Relaxed structures from a DFT study of these cases:
- pseudomorphic Nb on Fe(100)
- Nb (Im-3m)

They can include metastable forms and reference structures, such as a clean host or a free molecule. Learned potentials proposed many of the starting structures, and made any amorphous part.

Whole layers (Fe10Nb, net moment 26.9 μB), relaxed in r2SCAN+rVV10 with the first 2 atoms held:
11
Lattice="2.8548 0 0 0 2.8548 0 0 0 34.8" pbc="T T F"
Fe 0 0 2
Fe 1.427 1.427 3.427
Fe 0 0 4.868
Fe 1.427 1.427 6.299
Fe 0 0 7.725
Fe 1.427 1.427 9.151
Fe 0 0 10.578
Fe 1.427 1.427 12.003
Fe 0 0 13.45
Fe 1.427 1.427 14.843
Nb 0 0 16.55

Whole layers (Fe10Nb, net moment 22 μB), relaxed in PBEsol with the first 2 atoms held:
11
Lattice="2.7866 0 0 0 2.7866 0 0 0 33.9686" pbc="T T F"
Fe 0 0 1.952
Fe 1.393 1.393 3.346
Fe 0 0 4.763
Fe 1.393 1.393 6.153
Fe 0 0 7.545
Fe 1.393 1.393 8.938
Fe 0 0 10.336
Fe 1.393 1.393 11.709
Fe 0 0 13.128
Fe 1.393 1.393 14.497
Nb 0 0 16.182

Whole layers (Fe10Nb, net moment 22.6 μB), relaxed in rev-vdW-DF2 with the first 2 atoms held:
11
Lattice="2.8129 0 0 0 2.8129 0 0 0 34.2891" pbc="T T F"
Fe 0 0 1.971
Fe 1.406 1.406 3.377
Fe 0 0 4.814
Fe 1.406 1.406 6.223
Fe 0 0 7.626
Fe 1.406 1.406 9.032
Fe 0 0 10.442
Fe 1.406 1.406 11.828
Fe 0 0 13.263
Fe 1.406 1.406 14.646
Nb 0 0 16.338

Whole layers (Fe10Nb, net moment 24 μB), relaxed in RPBE with the first 2 atoms held:
11
Lattice="2.8608 0 0 0 2.8608 0 0 0 34.8731" pbc="T T F"
Fe 0 0 2.004
Fe 1.43 1.43 3.435
Fe 0 0 4.909
Fe 1.43 1.43 6.358
Fe 0 0 7.792
Fe 1.43 1.43 9.227
Fe 0 0 10.661
Fe 1.43 1.43 12.081
Fe 0 0 13.551
Fe 1.43 1.43 14.965
Nb 0 0 16.657

Whole layers (Fe10Nb2, net moment 26.3 μB), relaxed in r2SCAN+rVV10 with the first 2 atoms held:
12
Lattice="2.8548 0 0 0 2.8548 0 0 0 34.8" pbc="T T F"
Fe 0 0 2
Fe 1.427 1.427 3.427
Fe 0 0 4.868
Fe 1.427 1.427 6.296
Fe 0 0 7.725
Fe 1.427 1.427 9.149
Fe 0 0 10.575
Fe 1.427 1.427 12.002
Fe 0 0 13.446
Fe 1.427 1.427 14.821
Nb 0 0 16.648
Nb 1.427 1.427 18.869

Whole layers (Fe10Nb2, net moment 21.4 μB), relaxed in PBEsol with the first 2 atoms held:
12
Lattice="2.7866 0 0 0 2.7866 0 0 0 33.9686" pbc="T T F"
Fe 0 0 1.952
Fe 1.393 1.393 3.346
Fe 0 0 4.763
Fe 1.393 1.393 6.155
Fe 0 0 7.545
Fe 1.393 1.393 8.937
Fe 0 0 10.336
Fe 1.393 1.393 11.706
Fe 0 0 13.125
Fe 1.393 1.393 14.449
Nb 0 0 16.267
Nb 1.393 1.393 18.511

Whole layers (Fe10Nb2, net moment 22.2 μB), relaxed in rev-vdW-DF2 with the first 2 atoms held:
12
Lattice="2.8129 0 0 0 2.8129 0 0 0 34.2891" pbc="T T F"
Fe 0 0 1.971
Fe 1.406 1.406 3.377
Fe 0 0 4.813
Fe 1.406 1.406 6.223
Fe 0 0 7.623
Fe 1.406 1.406 9.029
Fe 0 0 10.438
Fe 1.406 1.406 11.823
Fe 0 0 13.257
Fe 1.407 1.407 14.604
Nb 0 0 16.418
Nb 1.407 1.407 18.668

Whole layers (Fe10Nb2, net moment 23.7 μB), relaxed in RPBE with the first 2 atoms held:
12
Lattice="2.8608 0 0 0 2.8608 0 0 0 34.8731" pbc="T T F"
Fe 0 0 2.004
Fe 1.43 1.43 3.435
Fe 0 0 4.911
Fe 1.43 1.43 6.36
Fe 0 0 7.796
Fe 1.43 1.43 9.232
Fe 0 0 10.666
Fe 1.43 1.43 12.094
Fe 0 0 13.566
Fe 1.43 1.43 14.959
Nb 0 0 16.782
Nb 1.43 1.43 19.026

Whole layers (Fe10Nb3, net moment 26.9 μB), relaxed in r2SCAN+rVV10 with the first 2 atoms held:
13
Lattice="2.8548 0 0 0 2.8548 0 0 0 34.8" pbc="T T F"
Fe 0 0 2
Fe 1.427 1.427 3.427
Fe 0 0 4.868
Fe 1.427 1.427 6.298
Fe 0 0 7.727
Fe 1.427 1.427 9.152
Fe 0 0 10.58
Fe 1.427 1.427 12.005
Fe 0 0 13.454
Fe 1.427 1.427 14.827
Nb 0 0 16.65
Nb 1.427 1.427 19.02
Nb 0 0 21.251

Whole layers (Fe10Nb3, net moment 21.7 μB), relaxed in PBEsol with the first 2 atoms held:
13
Lattice="2.7866 0 0 0 2.7866 0 0 0 33.9686" pbc="T T F"
Fe 0 0 1.952
Fe 1.393 1.393 3.346
Fe 0 0 4.763
Fe 1.393 1.393 6.153
Fe 0 0 7.544
Fe 1.393 1.393 8.937
Fe 0 0 10.335
Fe 1.393 1.393 11.705
Fe 0 0 13.124
Fe 1.393 1.393 14.469
Nb 0 0 16.245
Nb 1.393 1.393 18.639
Nb 0 0 20.898

Whole layers (Fe10Nb3, net moment 22.4 μB), relaxed in rev-vdW-DF2 with the first 2 atoms held:
13
Lattice="2.8129 0 0 0 2.8129 0 0 0 34.2891" pbc="T T F"
Fe 0 0 1.971
Fe 1.406 1.406 3.377
Fe 0 0 4.813
Fe 1.406 1.406 6.224
Fe 0 0 7.624
Fe 1.406 1.406 9.032
Fe 0 0 10.439
Fe 1.406 1.406 11.823
Fe 0 0 13.258
Fe 1.406 1.406 14.619
Nb 0 0 16.396
Nb 1.406 1.406 18.794
Nb 0 0 21.061

Whole layers (Fe10Nb3, net moment 23.9 μB), relaxed in RPBE with the first 2 atoms held:
13
Lattice="2.8608 0 0 0 2.8608 0 0 0 34.8731" pbc="T T F"
Fe 0 0 2.004
Fe 1.43 1.43 3.435
Fe 0 0 4.912
Fe 1.43 1.43 6.363
Fe 0 0 7.8
Fe 1.43 1.43 9.237
Fe 0 0 10.67
Fe 1.43 1.43 12.097
Fe 0 0 13.568
Fe 1.43 1.43 14.966
Nb 0 0 16.765
Nb 1.43 1.43 19.175
Nb 0 0 21.439

Whole layers (Fe10Nb, net moment 20.8 μB), relaxed in r2SCAN+rVV10 with the first 2 atoms held:
11
Lattice="2.8548 0 0 0 2.8548 0 0 0 34.8" pbc="T T F"
Fe 0 0 2
Fe 1.427 1.427 3.427
Fe 0 0 4.862
Fe 1.427 1.427 6.29
Fe 0 0 7.716
Fe 1.427 1.427 9.134
Fe 0 0 10.561
Fe 1.427 1.427 12.007
Fe 0 0 13.37
Nb 1.427 1.427 15.166
Fe 0 0 17.024

Whole layers (Fe10Nb, net moment 21.3 μB), relaxed in r2SCAN+rVV10 with the first 2 atoms held:
11
Lattice="2.8548 0 0 0 2.8548 0 0 0 34.8" pbc="T T F"
Fe 0 0 2
Fe 1.427 1.427 3.427
Fe 0 0 4.863
Fe 1.428 1.427 6.292
Fe 0 2.854 7.717
Fe 1.428 1.427 9.136
Fe 0.002 0 10.565
Fe 1.431 1.429 12.007
Fe 0.012 0.008 13.376
Nb 1.461 1.455 15.202
Fe 0.245 0.208 17.025

Whole layers (Fe10Nb, net moment 17 μB), relaxed in PBEsol with the first 2 atoms held:
11
Lattice="2.7866 0 0 0 2.7866 0 0 0 33.9686" pbc="T T F"
Fe 0 0 1.952
Fe 1.393 1.393 3.346
Fe 0 0 4.761
Fe 1.394 1.394 6.156
Fe 0.001 0 7.538
Fe 1.394 1.393 8.946
Fe 2.786 2.786 10.311
Fe 1.394 1.393 11.736
Fe 0.002 0.001 13.07
Nb 1.404 1.403 14.863
Fe 0.173 0.172 16.687

Whole layers (Fe10Nb, net moment 17.7 μB), relaxed in rev-vdW-DF2 with the first 2 atoms held:
11
Lattice="2.8129 0 0 0 2.8129 0 0 0 34.2891" pbc="T T F"
Fe 0 0 1.971
Fe 1.406 1.406 3.377
Fe 0 0 4.815
Fe 1.407 1.407 6.225
Fe 0 0 7.622
Fe 1.406 1.406 9.04
Fe 2.812 2.812 10.42
Fe 1.406 1.406 11.859
Fe 0.001 0 13.212
Nb 1.416 1.416 15.005
Fe 0.194 0.193 16.84

Whole layers (Fe10Nb, net moment 19 μB), relaxed in RPBE with the first 2 atoms held:
11
Lattice="2.8608 0 0 0 2.8608 0 0 0 34.8731" pbc="T T F"
Fe 0 0 2.004
Fe 1.43 1.43 3.435
Fe 0 0 4.912
Fe 1.43 1.431 6.359
Fe 2.86 0 7.796
Fe 1.429 1.43 9.232
Fe 2.86 2.86 10.658
Fe 1.43 1.431 12.126
Fe 0.002 0.003 13.519
Nb 1.44 1.441 15.33
Fe 0.202 0.206 17.171
